Relaxed structures: P4/mmm TiAlN2(001) [rock salt (100)] on Fm-3m Au(111)

7 cells of TiAlN2(001) on 8 of Au(111), with [100] along [10-1]; the film is strained by −0.5% and −1.6% in the plane and +1.1% along its normal. The learned potential PET-MAD placed the film on the substrate, for up to three pairs of terminations. DFT then relaxed up to 6 Å on each side of the interface, with the rest of the substrate held and the rest of the film rigid, and the same atoms of each slab alone.

The interface (21 Al, 40 Au, 42 N and 21 Ti atoms), relaxed in r2SCAN+rVV10:
124
Lattice="2.9074 0 0 0 20.1427 0 0 0 36" pbc="T T F"
Au 0.002 1.676 6.556
Au 1.455 4.194 6.556
Au 0.002 6.712 6.556
Au 1.455 9.229 6.556
Au 0.002 11.747 6.556
Au 1.455 14.265 6.556
Au 0.002 16.783 6.556
Au 1.455 19.301 6.556
Au 1.454 2.514 8.984
Au 0 5.032 8.984
Au 1.454 7.55 8.984
Au 0 10.067 8.984
Au 1.454 12.585 8.984
Au 0 15.103 8.984
Au 1.454 17.621 8.984
Au 0 20.139 8.984
Au 1.454 0.839 11.355
Au 0 3.357 11.355
Au 1.454 5.875 11.355
Au 0 8.393 11.355
Au 1.454 10.911 11.355
Au 0 13.428 11.355
Au 1.454 15.946 11.355
Au 0 18.464 11.355
Au 0.001 1.659 13.717
Au 1.455 4.176 13.696
Au 0.002 6.695 13.725
Au 1.455 9.211 13.702
Au 0.001 11.727 13.721
Au 1.455 14.24 13.701
Au 0.001 16.763 13.713
Au 1.454 19.274 13.7
Au 1.455 2.5 16.143
Au 0.001 5.038 16.122
Au 0.003 10.016 16.147
Au 0.002 14.989 16.118
Au 1.455 17.53 16.142
Au 0.001 20.086 16.098
Au 1.457 7.543 16.172
Au 1.456 12.485 16.168
Ti 0.002 2.893 18.576
Ti 0.002 17.255 18.594
Ti 0.002 8.646 18.674
Ti 0.002 11.493 18.668
Ti 0.002 0 18.814
Ti 0.002 5.751 18.781
Ti 0.002 14.389 18.79
N 1.456 7.194 18.949
N 1.456 1.442 18.968
N 1.456 4.309 18.982
N 1.456 10.071 18.99
N 1.456 12.947 18.955
N 1.456 15.832 18.984
N 1.456 18.702 18.972
Al 1.456 1.466 20.917
Al 1.456 4.288 20.918
Al 1.456 7.205 20.923
Al 1.456 10.071 20.918
Al 1.456 12.934 20.925
Al 1.456 15.852 20.921
Al 1.456 18.679 20.921
N 0.002 0 20.995
N 0.002 2.874 20.999
N 0.002 5.753 20.985
N 0.002 8.628 20.98
N 0.002 11.512 20.982
N 0.002 14.387 20.988
N 0.002 17.267 20.998
Ti 0.002 0 23.065
N 1.456 1.438 23.12
Ti 0.002 2.876 23.079
N 1.456 4.315 23.116
Ti 0.002 5.754 23.065
N 1.456 7.193 23.111
Ti 0.002 8.631 23.071
N 1.456 10.07 23.111
Ti 0.002 11.509 23.072
N 1.456 12.948 23.111
Ti 0.002 14.388 23.065
N 1.456 15.827 23.116
Ti 0.002 17.265 23.079
N 1.456 18.704 23.118
N 0.002 -0.001 25.204
Al 1.456 1.438 25.204
N 0.002 2.877 25.204
Al 1.456 4.316 25.204
N 0.002 5.754 25.204
Al 1.456 7.193 25.204
N 0.002 8.632 25.204
Al 1.456 10.071 25.204
N 0.002 11.509 25.204
Al 1.456 12.948 25.204
N 0.002 14.387 25.204
Al 1.456 15.826 25.204
N 0.002 17.265 25.204
Al 1.456 18.703 25.204
Ti 0.002 -0.001 27.304
N 1.455 1.438 27.3
Ti 0.002 2.877 27.304
N 1.455 4.315 27.3
Ti 0.002 5.754 27.304
N 1.455 7.193 27.3
Ti 0.002 8.632 27.304
N 1.455 10.07 27.3
Ti 0.002 11.509 27.304
N 1.455 12.948 27.3
Ti 0.002 14.387 27.304
N 1.455 15.825 27.3
Ti 0.002 17.264 27.304
N 1.455 18.703 27.3
Al 1.455 1.441 29.395
Al 1.455 4.318 29.395
Al 1.455 7.196 29.395
Al 1.455 10.073 29.395
Al 1.455 12.951 29.395
Al 1.455 15.828 29.395
Al 1.455 18.706 29.395
N 2.905 0 29.481
N 2.905 2.877 29.481
N 2.905 5.755 29.481
N 2.905 8.633 29.481
N 2.905 11.51 29.481
N 2.905 14.388 29.481
N 2.905 17.265 29.481

The strained slab of P4/mmm TiAlN2(001) [rock salt (100)] alone (21 Al, 42 N and 21 Ti atoms), relaxed in r2SCAN+rVV10:
84
Lattice="2.9074 0 0 0 20.1427 0 0 0 24" pbc="T T F"
Ti 0.004 0.001 6.736
N 1.458 1.44 6.684
Ti 0.004 2.878 6.736
N 1.458 4.317 6.684
Ti 0.004 5.756 6.736
N 1.458 7.195 6.684
Ti 0.004 8.633 6.736
N 1.458 10.072 6.684
Ti 0.004 11.511 6.736
N 1.458 12.95 6.684
Ti 0.004 14.389 6.736
N 1.458 15.827 6.684
Ti 0.004 17.266 6.736
N 1.458 18.705 6.684
N 0.004 0.001 8.777
Al 1.458 1.44 8.789
N 0.004 2.878 8.777
Al 1.458 4.317 8.789
N 0.004 5.756 8.777
Al 1.458 7.195 8.789
N 0.004 8.633 8.777
Al 1.458 10.072 8.789
N 0.004 11.511 8.777
Al 1.458 12.95 8.789
N 0.004 14.388 8.777
Al 1.458 15.827 8.789
N 0.005 17.266 8.777
Al 1.458 18.705 8.789
Ti 0.004 0.001 10.894
N 1.458 1.44 10.885
Ti 0.004 2.878 10.894
N 1.458 4.317 10.885
Ti 0.004 5.756 10.894
N 1.458 7.195 10.885
Ti 0.004 8.633 10.894
N 1.458 10.072 10.885
Ti 0.004 11.511 10.894
N 1.458 12.95 10.885
Ti 0.004 14.389 10.894
N 1.458 15.827 10.885
Ti 0.004 17.266 10.894
N 1.458 18.705 10.885
N 0.004 0.001 12.997
Al 1.458 1.44 12.997
N 0.004 2.878 12.997
Al 1.458 4.317 12.997
N 0.004 5.756 12.997
Al 1.458 7.195 12.997
N 0.004 8.634 12.997
Al 1.458 10.072 12.997
N 0.004 11.511 12.997
Al 1.458 12.95 12.997
N 0.004 14.389 12.997
Al 1.458 15.827 12.997
N 0.004 17.266 12.997
Al 1.458 18.705 12.997
Ti 0.004 0.001 15.097
N 1.457 1.439 15.093
Ti 0.004 2.878 15.097
N 1.457 4.317 15.093
Ti 0.004 5.756 15.097
N 1.457 7.195 15.093
Ti 0.004 8.633 15.097
N 1.457 10.072 15.093
Ti 0.004 11.511 15.097
N 1.457 12.95 15.093
Ti 0.004 14.388 15.097
N 1.457 15.827 15.093
Ti 0.004 17.266 15.097
N 1.457 18.705 15.093
Al 1.457 1.442 17.188
Al 1.457 4.32 17.188
Al 1.457 7.197 17.188
Al 1.457 10.075 17.188
Al 1.457 12.952 17.188
Al 1.457 15.83 17.188
Al 1.457 18.707 17.188
N 2.907 0.002 17.274
N 2.907 2.879 17.274
N 2.907 5.757 17.274
N 2.907 8.634 17.274
N 2.907 11.512 17.274
N 2.907 14.389 17.274
N 2.907 17.267 17.274

The interface (21 Al, 40 Au, 42 N and 21 Ti atoms), relaxed in r2SCAN+rVV10:
124
Lattice="2.9074 0 0 0 20.1427 0 0 0 36" pbc="T T F"
Au 0.002 1.676 6.538
Au 1.455 4.194 6.538
Au 0.002 6.712 6.538
Au 1.455 9.229 6.538
Au 0.002 11.747 6.538
Au 1.455 14.265 6.538
Au 0.002 16.783 6.538
Au 1.455 19.301 6.538
Au 1.454 2.514 8.966
Au 0 5.032 8.966
Au 1.454 7.55 8.966
Au 0 10.067 8.966
Au 1.454 12.585 8.966
Au 0 15.103 8.966
Au 1.454 17.621 8.966
Au 0 20.139 8.966
Au 1.454 0.839 11.337
Au 0 3.357 11.337
Au 1.454 5.875 11.337
Au 0 8.393 11.337
Au 1.454 10.911 11.337
Au 0 13.428 11.337
Au 1.454 15.946 11.337
Au 0 18.464 11.337
Au 0.011 1.653 13.685
Au 1.444 4.171 13.676
Au 0.008 6.691 13.678
Au 1.437 9.204 13.69
Au 0.025 11.714 13.695
Au 1.408 14.23 13.7
Au 0.031 16.753 13.701
Au 1.432 19.278 13.695
Au 2.799 0.079 16.143
Au 1.505 2.564 16.146
Au 2.863 4.991 16.134
Au 1.501 7.41 16.147
Au 2.824 9.877 16.149
Au 1.582 12.421 16.136
Au 2.71 15.036 16.127
Au 1.617 17.658 16.128
Al 2.136 0.642 18.623
Al 2.167 3.52 18.606
Al 2.164 6.399 18.601
Al 2.136 9.277 18.625
Al 2.181 12.154 18.634
Al 2.129 15.029 18.626
Al 2.183 17.906 18.629
N 0.68 2.077 18.979
N 0.733 4.96 18.968
N 0.677 7.843 18.98
N 0.719 10.721 18.992
N 0.697 13.595 18.995
N 0.7 16.466 18.994
N 0.718 19.341 18.989
Ti 0.702 2.084 20.994
Ti 0.704 4.96 20.994
Ti 0.701 7.834 20.995
Ti 0.703 10.712 20.996
Ti 0.702 13.592 20.992
Ti 0.703 16.47 20.99
Ti 0.703 19.349 20.993
N 2.158 3.522 21.149
N 2.155 0.644 21.154
N 2.157 6.397 21.152
N 2.154 9.274 21.156
N 2.158 12.153 21.159
N 2.154 15.031 21.163
N 2.159 17.909 21.159
Al 2.155 0.643 23.177
N 0.702 2.082 23.232
Al 2.157 3.521 23.176
N 0.704 4.959 23.231
Al 2.156 6.399 23.177
N 0.701 7.836 23.233
Al 2.155 9.276 23.178
N 0.703 10.713 23.236
Al 2.157 12.155 23.178
N 0.702 13.591 23.238
Al 2.155 15.032 23.178
N 0.703 16.471 23.238
Al 2.157 17.908 23.177
N 0.703 19.349 23.235
N 2.156 0.644 25.332
Ti 0.703 2.083 25.332
N 2.156 3.521 25.332
Ti 0.703 4.96 25.332
N 2.156 6.399 25.332
Ti 0.703 7.838 25.332
N 2.156 9.276 25.332
Ti 0.703 10.715 25.332
N 2.156 12.154 25.332
Ti 0.703 13.593 25.332
N 2.156 15.031 25.332
Ti 0.703 16.47 25.332
N 2.156 17.909 25.332
Ti 0.703 19.348 25.332
Al 2.157 0.645 27.425
N 0.701 2.083 27.425
Al 2.157 3.522 27.425
N 0.701 4.961 27.425
Al 2.157 6.4 27.425
N 0.701 7.838 27.425
Al 2.157 9.277 27.425
N 0.701 10.716 27.425
Al 2.157 12.155 27.425
N 0.701 13.594 27.425
Al 2.157 15.032 27.425
N 0.701 16.471 27.425
Al 2.157 17.91 27.425
N 0.701 19.349 27.425
Ti 0.701 2.083 29.446
Ti 0.701 4.96 29.446
Ti 0.701 7.838 29.446
Ti 0.701 10.715 29.446
Ti 0.701 13.593 29.446
Ti 0.701 16.47 29.446
Ti 0.701 19.348 29.446
N 2.155 0.645 29.505
N 2.155 3.522 29.505
N 2.155 6.4 29.505
N 2.155 9.277 29.505
N 2.155 12.155 29.505
N 2.155 15.032 29.505
N 2.155 17.91 29.505

The strained slab of P4/mmm TiAlN2(001) [rock salt (100)] alone (21 Al, 42 N and 21 Ti atoms), relaxed in r2SCAN+rVV10:
84
Lattice="2.9074 0 0 0 20.1427 0 0 0 24" pbc="T T F"
N 0.701 2.083 6.695
N 0.701 4.96 6.695
N 0.701 7.838 6.695
N 0.701 10.716 6.695
N 0.701 13.593 6.695
N 0.701 16.471 6.695
N 0.701 19.348 6.695
Al 2.155 0.644 6.8
Al 2.155 3.522 6.8
Al 2.155 6.399 6.8
Al 2.155 9.277 6.8
Al 2.155 12.154 6.8
Al 2.155 15.032 6.8
Al 2.155 17.909 6.8
N 2.155 0.644 8.869
Ti 0.702 2.083 8.872
N 2.155 3.522 8.869
Ti 0.702 4.96 8.872
N 2.155 6.399 8.869
Ti 0.702 7.838 8.872
N 2.155 9.277 8.869
Ti 0.702 10.716 8.872
N 2.155 12.154 8.869
Ti 0.702 13.593 8.872
N 2.155 15.032 8.869
Ti 0.702 16.471 8.872
N 2.155 17.909 8.869
Ti 0.702 19.348 8.872
Al 2.155 0.644 10.981
N 0.702 2.083 10.993
Al 2.155 3.522 10.981
N 0.702 4.96 10.993
Al 2.155 6.399 10.981
N 0.702 7.838 10.993
Al 2.155 9.277 10.981
N 0.702 10.715 10.993
Al 2.155 12.154 10.981
N 0.702 13.593 10.993
Al 2.155 15.032 10.981
N 0.702 16.471 10.993
Al 2.155 17.909 10.981
N 0.702 19.348 10.993
N 2.156 0.644 13.099
Ti 0.702 2.083 13.099
N 2.156 3.521 13.099
Ti 0.702 4.96 13.099
N 2.156 6.399 13.099
Ti 0.702 7.838 13.099
N 2.156 9.276 13.099
Ti 0.702 10.715 13.099
N 2.156 12.154 13.099
Ti 0.702 13.593 13.099
N 2.156 15.031 13.099
Ti 0.702 16.47 13.099
N 2.156 17.909 13.099
Ti 0.702 19.348 13.099
Al 2.156 0.645 15.192
N 0.7 2.083 15.191
Al 2.156 3.522 15.192
N 0.7 4.961 15.191
Al 2.156 6.4 15.192
N 0.7 7.838 15.191
Al 2.156 9.277 15.192
N 0.7 10.716 15.191
Al 2.156 12.155 15.192
N 0.7 13.594 15.191
Al 2.156 15.033 15.192
N 0.7 16.471 15.191
Al 2.156 17.91 15.192
N 0.7 19.349 15.191
Ti 0.7 2.083 17.213
Ti 0.7 4.96 17.213
Ti 0.7 7.838 17.213
Ti 0.7 10.715 17.213
Ti 0.7 13.593 17.213
Ti 0.7 16.47 17.213
Ti 0.7 19.348 17.213
N 2.154 0.645 17.271
N 2.154 3.522 17.271
N 2.154 6.4 17.271
N 2.154 9.277 17.271
N 2.154 12.155 17.271
N 2.154 15.032 17.271
N 2.154 17.91 17.271
